Relaxed structures from a DFT study of Te on P's site at the intrinsic stacking fault on (111) in AlP (F-43m)

They can include metastable forms, forms that only their symmetry keeps from distorting, and reference structures, such as a clean host or a free molecule. Many lattices were held, and may come from another functional. Learned potentials proposed many of the starting structures, and made any amorphous part.

A periodic cell with the fault and a point defect at one site (96 Al, 95 P and 1 Te atoms, charge +1), relaxed in r2SCAN:
192
Lattice="11.6084 -6.7021 0 0 13.4042 0 0 0 25.2968" pbc="T T T"
P 5.799 -3.348 2.349
P 5.81 3.354 2.349
P 0.001 6.695 2.349
P 9.673 -3.351 2.351
P 0.001 0 2.352
P 3.871 0 2.351
P 7.739 0 2.357
P 9.675 3.35 2.351
P 1.936 3.35 2.351
P 3.87 6.701 2.357
P 7.739 6.703 2.351
P 1.935 10.051 2.351
Al 7.734 -4.465 3.125
Al 1.936 -1.118 3.13
Al 5.804 -1.116 3.137
Al 9.674 -1.119 3.137
Al 0 2.235 3.13
Al 3.876 2.237 3.124
Al 7.741 2.235 3.137
Al 1.935 5.583 3.137
Al 5.806 5.586 3.137
Al 9.673 5.584 3.13
Al 0.001 8.929 3.124
Al 3.869 8.936 3.137
P 7.725 -4.46 5.494
P 1.937 -1.119 5.504
P 5.803 -1.115 5.511
P 9.673 -1.12 5.511
P 0 2.236 5.504
P 3.884 2.242 5.494
P 7.742 2.234 5.511
P 1.936 5.582 5.511
P 5.807 5.586 5.511
P 9.673 5.584 5.504
P 0 8.919 5.494
P 3.867 8.936 5.511
Al 9.657 -5.575 6.254
Al 3.87 -2.235 6.293
Al 7.736 -2.233 6.291
Al 1.952 1.126 6.253
Al 5.808 1.118 6.291
Al 9.674 1.113 6.291
Al 0 4.469 6.293
Al 3.873 4.469 6.291
Al 7.739 4.468 6.293
Al 1.935 7.815 6.291
Al 5.802 7.82 6.291
Al 0.001 11.15 6.253
P 9.64 -5.566 8.629
P 1.968 1.136 8.629
P 0 11.131 8.629
P 3.87 -2.236 8.672
P 7.733 -2.233 8.666
P 5.807 1.121 8.666
P 9.674 1.111 8.666
P 0 4.469 8.672
P 3.875 4.468 8.666
P 7.739 4.467 8.671
P 1.933 7.813 8.666
P 5.8 7.822 8.666
Al 0 0 9.178
Al 9.669 -3.339 9.453
Al 3.882 -0.003 9.454
Al 7.738 -0.001 9.458
Al 9.666 3.34 9.453
Al 1.939 3.363 9.453
Al 5.805 3.351 9.467
Al -0.001 6.702 9.467
Al 3.869 6.701 9.458
Al 7.726 6.7 9.454
Al 1.943 10.042 9.453
Al 5.804 10.052 9.467
P 5.8 -3.349 11.848
P 9.657 -3.306 11.84
Te 0 0 11.834
P 3.918 -0.008 11.84
P 7.74 0 11.836
P 9.644 3.314 11.84
P 1.952 3.396 11.84
P 5.809 3.353 11.848
P 0 6.697 11.848
P 3.871 6.701 11.836
P 7.692 6.694 11.84
P 1.966 10.015 11.84
Al 9.448 -5.455 12.737
Al 3.875 -2.238 12.668
Al 7.716 -2.211 12.651
Al 5.836 1.125 12.651
Al 9.665 1.086 12.651
Al 2.16 1.247 12.736
Al 0 4.475 12.667
Al 3.893 4.491 12.651
Al 7.733 4.464 12.668
Al 1.944 7.787 12.651
Al 5.773 7.827 12.651
Al 0.001 10.909 12.737
P 3.866 -2.233 15.035
P 7.734 -2.231 15.024
P 5.81 1.12 15.024
P 9.674 1.111 15.024
P 0 4.464 15.035
P 3.875 4.471 15.024
P 7.743 4.47 15.035
P 1.935 7.812 15.024
P 5.799 7.822 15.024
P 9.652 -5.573 15.067
P 1.957 1.13 15.066
P 0.001 11.144 15.067
Al 5.804 -3.351 15.824
Al 9.666 -3.329 15.841
Al 0.001 0 15.806
Al 3.892 -0.004 15.841
Al 7.74 0 15.824
Al 9.66 3.333 15.842
Al 1.943 3.373 15.841
Al 5.805 3.351 15.824
Al 0 6.701 15.824
Al 3.87 6.702 15.824
Al 7.717 6.698 15.841
Al 1.95 10.035 15.842
P 5.805 -3.351 18.186
P 9.672 -3.346 18.197
P 0.001 0 18.169
P 3.876 -0.001 18.197
P 7.74 0 18.186
P 9.671 3.346 18.197
P 1.938 3.356 18.197
P 5.805 3.351 18.186
P 0.001 6.702 18.186
P 3.87 6.702 18.186
P 7.733 6.701 18.197
P 1.939 10.048 18.197
Al 7.736 -4.466 18.982
Al 1.936 -1.117 18.973
Al 5.81 -1.12 18.983
Al 9.674 -1.112 18.983
Al 0 2.234 18.973
Al 3.873 2.236 18.982
Al 7.735 2.231 18.983
Al 1.935 5.59 18.983
Al 5.8 5.582 18.983
Al 9.674 5.585 18.972
Al 0.001 8.932 18.982
Al 3.875 8.933 18.983
P 7.739 -4.468 21.344
P 1.934 -1.116 21.336
P 5.806 -1.117 21.345
P 9.674 -1.116 21.345
P 0.001 2.231 21.336
P 3.871 2.234 21.345
P 7.739 2.233 21.345
P 1.936 5.586 21.345
P 5.804 5.585 21.345
P 9.677 5.586 21.336
P 0.001 8.935 21.345
P 3.871 8.935 21.345
Al 9.675 -5.585 22.127
Al 3.869 -2.234 22.125
Al 7.74 -2.234 22.132
Al 1.935 1.117 22.127
Al 5.805 1.117 22.132
Al 9.674 1.117 22.132
Al 0 4.466 22.125
Al 3.87 4.468 22.132
Al 7.741 4.469 22.125
Al 1.936 7.819 22.132
Al 5.805 7.819 22.132
Al 0.001 11.17 22.127
P 9.675 -5.585 24.493
P 3.868 -2.233 24.491
P 7.739 -2.234 24.498
P 1.935 1.116 24.493
P 5.806 1.117 24.498
P 9.674 1.116 24.498
P 0.001 4.465 24.491
P 3.871 4.468 24.498
P 7.742 4.469 24.491
P 1.936 7.818 24.498
P 5.804 7.819 24.498
P 0.001 11.17 24.493
Al 9.674 -3.352 25.278
Al 5.802 -3.349 25.277
Al 0.001 0 25.278
Al 3.87 0 25.278
Al 7.74 0 25.283
Al 1.935 3.35 25.278
Al 5.809 3.353 25.277
Al 9.675 3.351 25.278
Al 0.001 6.698 25.277
Al 3.87 6.702 25.283
Al 7.74 6.702 25.278
Al 1.935 10.053 25.278

A periodic cell with the fault and a point defect at one site (96 Al, 95 P and 1 Te atoms, charge +1), relaxed in r2SCAN:
192
Lattice="11.6084 -6.7021 0 0 13.4042 0 0 0 25.2968" pbc="T T T"
P 5.803 -3.351 2.357
P 9.674 -3.352 2.36
P 0 0 2.357
P 3.869 0 2.357
P 7.739 0 2.356
P 1.935 3.351 2.357
P 5.804 3.351 2.36
P 9.675 3.351 2.356
P 0 6.701 2.356
P 3.87 6.701 2.356
P 7.739 6.703 2.356
P 1.934 10.054 2.36
Al 7.737 -4.468 3.141
Al 1.935 -1.116 3.142
Al 5.804 -1.117 3.141
Al 9.673 -1.117 3.141
Al 0.001 2.233 3.142
Al 3.869 2.233 3.142
Al 7.74 2.234 3.141
Al 1.935 5.585 3.141
Al 5.805 5.586 3.14
Al 9.673 5.585 3.141
Al 0 8.934 3.141
Al 3.869 8.935 3.14
P 7.737 -4.467 5.51
P 1.935 -1.117 5.513
P 5.805 -1.117 5.512
P 9.671 -1.116 5.51
P 0 2.234 5.513
P 3.87 2.234 5.513
P 7.743 2.236 5.51
P 1.935 5.585 5.512
P 5.807 5.587 5.51
P 9.674 5.585 5.512
P 0.001 8.933 5.51
P 3.869 8.933 5.51
Al 9.671 -5.583 6.289
Al 7.739 -2.234 6.295
Al 11.606 -2.232 6.289
Al 1.935 1.117 6.294
Al 5.809 1.119 6.289
Al 9.675 1.117 6.294
Al 3.874 4.47 6.289
Al 7.74 4.468 6.294
Al 1.935 7.819 6.294
Al 5.804 7.82 6.294
Al 0 11.166 6.289
Al 3.87 11.166 6.289
P 9.665 -5.58 8.66
P 7.741 -2.233 8.668
P 11.602 -2.228 8.66
P 1.936 1.118 8.673
P 5.814 1.121 8.66
P 9.675 1.117 8.667
P 3.878 4.474 8.66
P 7.74 4.468 8.668
P 1.936 7.82 8.668
P 5.805 7.82 8.667
P 0 11.161 8.66
P 3.872 11.162 8.66
Al 3.887 -0.009 9.425
Al 1.936 3.371 9.425
Al 11.593 6.693 9.424
Al 5.808 -3.352 9.455
Al 9.674 -3.35 9.457
Al 7.744 -0.001 9.456
Al 9.672 3.35 9.455
Al 5.806 3.352 9.456
Al 0.001 6.706 9.455
Al 3.871 6.706 9.456
Al 7.736 6.701 9.455
Al 1.936 10.053 9.456
P 5.811 -3.353 11.837
P 9.674 -3.35 11.842
P 3.907 -0.019 11.807
P 7.746 -0.003 11.837
P 9.669 3.349 11.837
P 1.936 3.393 11.808
P 5.806 3.352 11.842
P 0.002 6.708 11.837
P 3.87 6.709 11.837
P 7.735 6.699 11.837
P 11.574 6.683 11.806
P 1.936 10.053 11.842
Al 1.936 1.118 12.342
Al 7.74 -2.233 12.635
Al 11.6 -2.222 12.624
Al 5.821 1.12 12.624
Al 9.675 1.118 12.63
Al 3.88 4.481 12.625
Al 7.74 4.469 12.635
Al 11.604 4.455 12.623
Al 1.936 7.819 12.635
Al 5.805 7.82 12.63
Al 9.66 7.822 12.624
Al 3.876 11.157 12.624
P 7.742 -2.235 15.015
P 11.579 -2.198 15.01
Te 1.935 1.117 15.005
P 5.852 1.125 15.01
P 9.674 1.117 15.009
P 11.592 4.424 15.009
P 3.9 4.505 15.01
P 7.737 4.467 15.015
P 1.935 7.823 15.015
P 5.804 7.82 15.009
P 9.627 7.827 15.009
P 3.886 11.127 15.009
Al 9.666 -3.346 15.827
Al 7.77 -0.009 15.817
Al 11.602 0.031 15.817
Al 9.651 3.33 15.817
Al 5.813 3.356 15.827
Al 3.877 6.733 15.817
Al 7.709 6.693 15.817
Al 1.935 10.044 15.826
Al 5.827 10.033 15.817
Al 4.093 -0.127 15.904
Al 1.936 3.608 15.904
Al 11.386 6.574 15.903
P 5.806 -3.353 18.183
P 9.667 -3.348 18.186
P 3.885 -0.01 18.228
P 7.741 -0.002 18.184
P 9.67 3.349 18.184
P 1.934 3.369 18.228
P 5.81 3.354 18.186
P -0.001 6.705 18.183
P 3.869 6.705 18.184
P 7.735 6.7 18.184
P 11.592 6.692 18.227
P 1.934 10.046 18.186
Al 11.59 -4.459 18.986
Al 5.827 -1.131 19.007
Al 9.675 -1.113 18.982
Al 3.887 2.244 18.986
Al 7.741 2.23 18.982
Al 11.603 2.233 18.982
Al 1.934 5.612 19.007
Al 5.801 5.589 18.982
Al 9.65 5.571 19.007
Al 3.874 8.936 18.982
Al 7.736 8.932 18.982
Al 1.934 12.267 18.987
P 11.607 -4.468 21.346
P 9.674 -1.118 21.345
P 3.87 2.234 21.346
P 7.738 2.232 21.345
P 11.607 2.235 21.345
P 5.803 5.585 21.345
P 3.869 8.937 21.345
P 7.739 8.934 21.345
P 1.934 12.286 21.346
P 5.811 -1.122 21.361
P 1.934 5.593 21.361
P 9.666 5.58 21.361
Al 7.746 -2.239 22.143
Al 11.607 -2.233 22.138
Al 1.934 1.117 22.134
Al 5.806 1.116 22.138
Al 9.673 1.116 22.136
Al 3.87 4.469 22.138
Al 7.731 4.463 22.143
Al 11.607 4.466 22.138
Al 1.934 7.827 22.143
Al 5.803 7.819 22.136
Al 9.671 7.819 22.138
Al 3.87 11.168 22.138
P 9.673 -5.585 24.501
P 3.868 -2.234 24.501
P 7.741 -2.237 24.505
P 1.935 1.117 24.498
P 5.804 1.117 24.501
P 9.673 1.116 24.499
P -0.001 4.467 24.501
P 3.87 4.467 24.501
P 7.736 4.466 24.505
P 1.934 7.822 24.505
P 5.804 7.819 24.499
P 0 11.17 24.501
Al 5.804 -3.352 25.287
Al 9.675 -3.353 25.291
Al 0 0 25.287
Al 3.869 0 25.287
Al 7.739 -0.001 25.287
Al 5.802 3.35 25.291
Al 9.673 3.35 25.287
Al 1.935 3.351 25.287
Al 0 6.701 25.287
Al 3.869 6.702 25.287
Al 7.738 6.702 25.287
Al 1.934 10.055 25.291

A periodic cell with the fault and a point defect at one site (96 Al, 95 P and 1 Te atoms, charge +1), relaxed in r2SCAN:
192
Lattice="11.6084 -6.7021 0 0 13.4042 0 0 0 25.2968" pbc="T T T"
P 9.66 -3.342 2.334
P 0 0 2.348
P 3.872 0 2.348
P 1.936 3.353 2.348
P 5.82 3.36 2.334
P 1.936 10.037 2.334
P 5.803 -3.351 2.35
P 7.739 0.003 2.35
P 9.677 3.351 2.35
P -0.001 6.701 2.35
P 3.872 6.7 2.35
P 7.741 6.704 2.35
Al 7.737 -4.467 3.132
Al 11.591 -4.457 3.098
Al 5.807 -1.118 3.131
Al 9.672 -1.115 3.132
Al 3.889 2.245 3.098
Al 7.743 2.235 3.132
Al 1.935 5.588 3.13
Al 5.808 5.587 3.132
Al 9.673 5.584 3.13
Al 0 8.934 3.132
Al 3.871 8.933 3.132
Al 1.936 12.266 3.098
P 7.739 -4.467 5.508
P 11.575 -4.448 5.475
P 5.812 -1.121 5.508
P 9.673 -1.116 5.508
P 7.74 2.235 5.508
P 3.905 2.254 5.475
P 1.935 5.594 5.508
P 5.806 5.585 5.508
P 9.667 5.581 5.508
P 0.001 8.935 5.508
P 3.87 8.934 5.508
P 1.936 12.248 5.475
Al 1.936 1.117 6.014
Al 3.888 -2.24 6.29
Al 7.746 -2.238 6.302
Al 5.818 1.105 6.29
Al 9.674 1.117 6.293
Al 0.004 4.486 6.29
Al 3.866 4.486 6.29
Al 7.733 4.465 6.302
Al 11.593 4.463 6.289
Al 1.935 7.827 6.302
Al 5.805 7.819 6.293
Al 9.661 7.808 6.29
P 7.742 -2.236 8.676
P 11.577 -2.198 8.669
Te 1.934 1.117 8.664
P 5.852 1.126 8.67
P 9.674 1.117 8.663
P 11.594 4.422 8.669
P 3.902 4.505 8.67
P 7.736 4.466 8.676
P 1.935 7.823 8.676
P 5.805 7.819 8.663
P 9.627 7.829 8.669
P 3.885 11.124 8.67
Al 9.666 -3.346 9.499
Al 7.771 -0.007 9.48
Al 11.599 0.031 9.479
Al 9.652 3.328 9.48
Al 5.813 3.356 9.498
Al 3.88 6.733 9.48
Al 7.708 6.695 9.48
Al 1.935 10.044 9.499
Al 5.827 10.029 9.479
Al 4.094 -0.13 9.565
Al 1.935 3.611 9.566
Al 11.383 6.572 9.566
P 5.808 -3.354 11.853
P 9.675 -3.352 11.865
P 3.891 -0.013 11.895
P 7.743 -0.002 11.853
P 5.802 3.35 11.865
P 9.669 3.349 11.853
P 1.934 3.376 11.896
P -0.001 6.707 11.853
P 3.869 6.707 11.853
P 7.734 6.7 11.853
P 11.587 6.69 11.896
P 1.934 10.055 11.865
Al 1.935 1.117 12.642
Al 7.737 -2.234 12.659
Al 11.593 -2.217 12.678
Al 5.826 1.122 12.677
Al 9.673 1.117 12.657
Al 11.601 4.447 12.677
Al 3.884 4.485 12.677
Al 7.739 4.468 12.659
Al 1.934 7.818 12.659
Al 5.804 7.819 12.657
Al 9.652 7.824 12.677
Al 3.876 11.149 12.677
P 9.668 -5.582 15.04
P 7.736 -2.233 15.028
P 11.603 -2.231 15.04
P 1.934 1.117 15.011
P 5.809 1.12 15.04
P 9.673 1.117 15.027
P 3.874 4.471 15.04
P 7.741 4.47 15.028
P 1.934 7.817 15.028
P 5.804 7.819 15.027
P 0 11.165 15.04
P 3.869 11.164 15.04
Al 9.667 -3.347 15.827
Al -0.001 0 15.814
Al 3.869 0 15.814
Al 7.743 -0.001 15.823
Al 11.607 0.004 15.823
Al 9.67 3.348 15.823
Al 1.934 3.352 15.814
Al 5.809 3.354 15.826
Al 3.87 6.706 15.823
Al 7.735 6.701 15.823
Al 1.934 10.047 15.827
Al 5.806 10.05 15.823
P 5.805 -3.352 18.185
P 9.672 -3.35 18.188
P 0.002 0.001 18.177
P 3.867 0.001 18.177
P 7.74 0 18.185
P 1.934 3.349 18.177
P 5.805 3.352 18.188
P 9.673 3.35 18.185
P -0.001 6.703 18.185
P 3.87 6.703 18.185
P 7.737 6.702 18.185
P 1.935 10.052 18.188
Al 7.738 -4.468 18.973
Al 1.934 -1.116 18.968
Al 5.802 -1.116 18.966
Al 9.674 -1.116 18.973
Al 0 2.234 18.968
Al 3.869 2.234 18.968
Al 7.739 2.234 18.973
Al 1.934 5.584 18.966
Al 5.804 5.586 18.973
Al 9.675 5.586 18.966
Al -0.001 8.936 18.973
Al 3.87 8.936 18.973
P 7.739 -4.468 21.338
P 1.935 -1.116 21.335
P 5.802 -1.115 21.332
P 9.673 -1.116 21.338
P 0.001 2.234 21.335
P 3.869 2.234 21.335
P 7.74 2.234 21.338
P 1.935 5.583 21.332
P 5.805 5.586 21.338
P 9.676 5.587 21.332
P 0 8.936 21.338
P 3.87 8.936 21.338
Al 9.674 -5.585 22.119
Al 3.87 -2.233 22.119
Al 7.736 -2.232 22.117
Al 1.935 1.117 22.121
Al 5.804 1.117 22.119
Al 9.674 1.117 22.123
Al 0 4.468 22.119
Al 3.869 4.468 22.119
Al 7.742 4.47 22.117
Al 1.935 7.816 22.117
Al 5.804 7.819 22.123
Al 0 11.171 22.119
P 9.674 -5.584 24.488
P 3.87 -2.234 24.488
P 7.734 -2.23 24.486
P 1.935 1.117 24.491
P 5.805 1.118 24.489
P 9.674 1.118 24.493
P 0 4.468 24.488
P 3.871 4.468 24.489
P 7.745 4.472 24.486
P 1.936 7.813 24.486
P 5.805 7.819 24.493
P 0.001 11.17 24.488
Al 5.804 -3.351 25.273
Al 9.669 -3.347 25.262
Al -0.001 0 25.269
Al 3.871 0 25.27
Al 7.739 0.001 25.273
Al 1.935 3.353 25.27
Al 5.811 3.355 25.262
Al 9.676 3.352 25.273
Al 0 6.701 25.273
Al 3.871 6.701 25.273
Al 7.74 6.703 25.273
Al 1.935 10.047 25.262

A periodic cell with the fault and a point defect at one site (96 Al, 95 P and 1 Te atoms, charge +1), relaxed in r2SCAN:
192
Lattice="11.6084 -6.7021 0 0 13.4042 0 0 0 25.2968" pbc="T T T"
Al 5.812 -3.356 0.006
Al 9.673 -3.35 0.001
Al 3.872 -0.001 0.001
Al 7.739 -0.001 -0.002
Al 5.798 3.346 0.006
Al 9.674 3.348 0.001
Al 1.937 3.352 0.001
Al 0.001 6.709 0.006
Al 3.87 6.701 -0.002
Al 7.737 6.702 0.001
Al 1.936 10.05 0.001
P 5.808 -3.353 2.368
P 9.674 -3.352 2.365
P 0.001 -0.001 2.361
P 3.87 0 2.365
P 7.739 0 2.362
P 1.936 3.35 2.365
P 5.802 3.349 2.368
P 9.675 3.35 2.365
P 0 6.705 2.368
P 3.87 6.701 2.362
P 7.74 6.702 2.365
P 1.935 10.052 2.365
Al 1.935 -1.117 3.15
Al 5.805 -1.117 3.15
Al 9.674 -1.117 3.15
Al 0 2.233 3.15
Al 7.74 2.233 3.15
Al 1.936 5.585 3.15
Al 5.804 5.585 3.15
Al 9.675 5.585 3.15
Al 3.87 8.935 3.15
Al 7.741 -4.47 3.155
Al 3.868 2.233 3.155
Al 0.001 8.937 3.155
P 7.741 -4.469 5.522
P 1.935 -1.117 5.517
P 5.805 -1.116 5.516
P 9.673 -1.117 5.516
P 0.001 2.234 5.517
P 3.869 2.233 5.521
P 7.74 2.233 5.516
P 1.936 5.584 5.516
P 5.805 5.586 5.516
P 9.675 5.585 5.517
P 0.001 8.937 5.521
P 3.87 8.935 5.516
Al 9.676 -5.586 6.303
Al 3.871 -2.235 6.299
Al 7.739 -2.233 6.301
Al 1.934 1.116 6.303
Al 5.806 1.117 6.301
Al 9.674 1.116 6.301
Al 0 4.469 6.299
Al 3.871 4.469 6.301
Al 7.739 4.468 6.299
Al 1.936 7.818 6.301
Al 5.804 7.819 6.301
Al 0.001 11.171 6.303
P 9.674 -5.585 8.674
P 3.872 -2.235 8.668
P 7.738 -2.232 8.671
P 1.936 1.117 8.674
P 5.807 1.118 8.67
P 9.674 1.115 8.67
P 0 4.47 8.668
P 3.871 4.47 8.67
P 7.738 4.467 8.668
P 1.936 7.817 8.67
P 5.803 7.82 8.671
P 0.001 11.17 8.674
Al 5.805 -3.351 9.459
Al 9.674 -3.347 9.454
Al 0.001 0 9.461
Al 3.873 -0.001 9.454
Al 7.74 0 9.461
Al 9.671 3.349 9.454
Al 1.936 3.355 9.454
Al 5.804 3.351 9.459
Al 0.001 6.703 9.459
Al 3.87 6.702 9.461
Al 7.736 6.701 9.454
Al 1.938 10.051 9.454
P 5.806 -3.351 11.84
P 9.673 -3.341 11.832
P 0 0 11.848
P 3.879 -0.004 11.832
P 7.739 0 11.841
P 9.666 3.346 11.832
P 1.936 3.361 11.832
P 5.803 3.351 11.84
P 0.001 6.704 11.84
P 3.87 6.703 11.841
P 7.731 6.699 11.833
P 1.943 10.048 11.832
Al 9.657 -5.575 12.597
Al 3.872 -2.235 12.623
Al 7.737 -2.232 12.627
Al 1.952 1.127 12.596
Al 5.807 1.118 12.627
Al 9.674 1.115 12.627
Al 0.001 4.471 12.623
Al 3.872 4.47 12.627
Al 7.737 4.467 12.623
Al 1.936 7.817 12.627
Al 5.802 7.821 12.627
Al 0 11.151 12.596
P 9.637 -5.563 14.98
P 3.877 -2.238 15.006
P 7.738 -2.232 15.009
P 1.972 1.139 14.98
P 5.807 1.117 15.009
P 9.674 1.115 15.009
P 0.001 4.476 15.006
P 3.872 4.47 15.009
P 7.732 4.464 15.006
P 1.936 7.817 15.009
P 5.803 7.82 15.009
P 0.001 11.128 14.98
Al 0 0 15.504
Al 5.811 -3.354 15.8
Al 9.678 -3.331 15.789
Al 3.885 -0.012 15.789
Al 7.74 0 15.795
Al 5.799 3.348 15.8
Al 9.656 3.345 15.789
Al 1.932 3.371 15.789
Al 0.001 6.709 15.8
Al 3.87 6.702 15.795
Al 7.725 6.69 15.789
Al 1.954 10.047 15.789
P 5.806 -3.352 18.174
P 9.643 -3.315 18.168
Te 0.001 0 18.162
P 3.917 0.008 18.168
P 7.739 0 18.168
P 5.803 3.35 18.173
P 9.659 3.307 18.168
P 1.966 3.386 18.168
P 0 6.704 18.173
P 3.869 6.701 18.168
P 7.693 6.711 18.168
P 1.951 10.008 18.168
Al 7.73 -4.463 18.987
Al 5.835 -1.126 18.977
Al 9.666 -1.087 18.977
Al 3.88 2.239 18.986
Al 7.718 2.213 18.977
Al 1.942 5.614 18.977
Al 5.775 5.576 18.977
Al 0 8.925 18.987
Al 3.892 8.914 18.977
Al 2.157 -1.245 19.061
Al 0 2.49 19.062
Al 9.453 5.458 19.061
P 7.733 -4.465 21.346
P 5.807 -1.119 21.344
P 9.674 -1.115 21.344
P 3.876 2.237 21.346
P 7.737 2.232 21.344
P 1.935 5.587 21.344
P 5.803 5.583 21.344
P 0.001 8.928 21.346
P 3.872 8.934 21.344
P 1.952 -1.127 21.387
P 0.001 2.252 21.387
P 9.658 5.575 21.387
Al 9.657 -5.576 22.146
Al 7.741 -2.23 22.142
Al 1.953 1.126 22.146
Al 5.808 1.113 22.142
Al 9.67 1.116 22.142
Al 3.869 4.472 22.142
Al 1.94 7.817 22.142
Al 5.802 7.815 22.142
Al 0.001 11.15 22.146
Al 3.893 -2.248 22.167
Al 0.001 4.493 22.167
Al 7.717 4.455 22.167
P 9.674 -5.585 24.505
P 3.877 -2.239 24.521
P 7.741 -2.234 24.504
P 1.936 1.117 24.506
P 5.804 1.116 24.504
P 9.674 1.117 24.504
P 0.001 4.475 24.522
P 3.869 4.467 24.504
P 7.733 4.463 24.522
P 1.936 7.819 24.504
P 5.805 7.817 24.504
P 0.001 11.168 24.506
Al 0.001 -0.001 25.294

A periodic cell with the fault and a point defect at one site (96 Al, 95 P and 1 Te atoms, charge +1), relaxed in r2SCAN:
192
Lattice="11.6084 -6.7021 0 0 13.4042 0 0 0 25.2968" pbc="T T T"
P 9.643 -3.314 2.349
P 3.916 0.01 2.349
P 7.739 0.001 2.348
P 9.658 3.308 2.349
P 1.966 3.388 2.349
P 3.869 6.703 2.348
P 7.692 6.712 2.349
P 1.951 10.01 2.349
P 5.806 -3.351 2.355
Te 0 0.001 2.356
P 5.802 3.351 2.355
P 0 6.706 2.354
Al 7.73 -4.462 3.168
Al 2.159 -1.245 3.246
Al 5.834 -1.125 3.157
Al 9.666 -1.085 3.157
Al 3.878 2.24 3.168
Al 7.716 2.214 3.157
Al 0 2.494 3.246
Al 9.449 5.457 3.246
Al 1.942 5.617 3.157
Al 5.774 5.578 3.157
Al 0 8.927 3.168
Al 3.892 8.916 3.157
P 7.732 -4.463 5.527
P 5.806 -1.117 5.524
P 9.673 -1.113 5.524
P 3.875 2.239 5.527
P 7.736 2.234 5.524
P 1.934 5.589 5.524
P 5.801 5.585 5.524
P 0 8.93 5.527
P 3.872 8.936 5.524
P 1.951 -1.126 5.57
P 0 2.255 5.57
P 9.656 5.577 5.57
Al 9.656 -5.574 6.327
Al 3.893 -2.247 6.349
Al 7.741 -2.228 6.322
Al 1.951 1.128 6.327
Al 5.807 1.115 6.322
Al 9.668 1.118 6.322
Al -0.001 4.497 6.349
Al 3.867 4.474 6.322
Al 7.715 4.456 6.349
Al 1.939 7.819 6.322
Al 5.801 7.816 6.322
Al 0 11.152 6.327
P 9.672 -5.583 8.686
P 3.876 -2.237 8.702
P 7.74 -2.232 8.684
P 1.935 1.118 8.686
P 5.804 1.117 8.684
P 9.672 1.119 8.684
P -0.001 4.478 8.702
P 3.868 4.469 8.684
P 7.731 4.465 8.702
P 1.935 7.821 8.684
P 5.804 7.819 8.684
P 0 11.17 8.686
Al 5.811 -3.354 9.489
Al 9.672 -3.348 9.485
Al -0.001 0.001 9.481
Al 3.872 0.001 9.485
Al 7.739 0.001 9.483
Al 5.796 3.348 9.489
Al 1.936 3.354 9.485
Al 9.672 3.35 9.484
Al 0 6.712 9.489
Al 3.869 6.703 9.483
Al 7.736 6.704 9.484
Al 1.935 10.052 9.485
P 5.807 -3.352 11.858
P 9.673 -3.35 11.854
P 0 0.001 11.851
P 3.869 0.002 11.854
P 7.739 0.001 11.853
P 1.935 3.352 11.854
P 5.801 3.35 11.858
P 9.674 3.352 11.854
P 0 6.706 11.858
P 3.869 6.703 11.853
P 7.739 6.704 11.854
P 1.934 10.054 11.854
Al 9.674 -5.584 12.646
Al 3.869 -2.233 12.643
Al 7.74 -2.232 12.648
Al 1.934 1.118 12.646
Al 5.804 1.117 12.648
Al 9.672 1.119 12.648
Al 0 4.47 12.643
Al 3.868 4.47 12.648
Al 7.738 4.469 12.643
Al 1.936 7.821 12.648
Al 5.804 7.819 12.648
Al 0 11.172 12.646
P 9.674 -5.584 15.019
P 3.869 -2.233 15.016
P 7.739 -2.233 15.02
P 1.935 1.118 15.019
P 5.804 1.117 15.02
P 9.673 1.118 15.02
P 0 4.468 15.016
P 3.869 4.469 15.02
P 7.74 4.47 15.016
P 1.935 7.82 15.02
P 5.804 7.819 15.02
P 0 11.171 15.019
Al 5.803 -3.349 15.799
Al 9.674 -3.35 15.801
Al 0 0.001 15.802
Al 3.869 0 15.801
Al 7.739 0.001 15.803
Al 1.934 3.352 15.8
Al 5.806 3.353 15.799
Al 9.673 3.353 15.8
Al 0 6.701 15.799
Al 3.869 6.703 15.803
Al 7.739 6.702 15.801
Al 1.935 10.055 15.801
P 5.801 -3.348 18.168
P 9.673 -3.35 18.17
P 0 0.001 18.172
P 3.87 0.001 18.17
P 7.739 0.001 18.173
P 1.935 3.352 18.17
P 5.808 3.354 18.167
P 9.674 3.352 18.17
P 0 6.699 18.167
P 3.87 6.703 18.173
P 7.738 6.703 18.17
P 1.935 10.053 18.17
Al 7.735 -4.465 18.945
Al 3.874 2.237 18.944
Al 0 8.932 18.945
Al 1.936 -1.117 18.951
Al 5.805 -1.116 18.954
Al 9.674 -1.116 18.953
Al 0 2.236 18.95
Al 7.74 2.235 18.953
Al 1.935 5.586 18.953
Al 5.804 5.586 18.953
Al 9.673 5.586 18.95
Al 3.869 8.937 18.954
P 7.727 -4.46 21.315
P 1.937 -1.117 21.325
P 5.804 -1.115 21.327
P 9.673 -1.117 21.327
P 0 2.237 21.325
P 3.882 2.242 21.315
P 7.741 2.235 21.327
P 1.936 5.585 21.327
P 5.805 5.587 21.327
P 9.673 5.586 21.325
P 0.001 8.923 21.315
P 3.868 8.937 21.328
Al 9.658 -5.575 22.08
Al 3.872 -2.235 22.107
Al 7.738 -2.231 22.109
Al 1.951 1.127 22.079
Al 5.807 1.118 22.109
Al 9.673 1.116 22.109
Al 0 4.472 22.106
Al 3.871 4.471 22.109
Al 7.737 4.468 22.106
Al 1.936 7.818 22.109
Al 5.802 7.82 22.109
Al 0 11.153 22.079
P 9.64 -5.564 24.457
P 3.877 -2.237 24.484
P 7.738 -2.232 24.485
P 1.969 1.137 24.456
P 5.807 1.119 24.485
P 9.674 1.117 24.485
P 0.001 4.478 24.484
P 3.871 4.47 24.485
P 7.732 4.465 24.483
P 1.936 7.818 24.485
P 5.803 7.821 24.485
P 0.001 11.132 24.457
Al 0 0.001 25.001
Al 5.811 -3.353 25.278
Al 9.678 -3.331 25.267
Al 3.884 -0.012 25.266
Al 7.74 0.001 25.272
Al 5.799 3.348 25.278
Al 9.656 3.347 25.267
Al 1.931 3.37 25.267
Al 0.001 6.71 25.278
Al 3.87 6.703 25.272
Al 7.725 6.69 25.267
Al 1.953 10.048 25.266
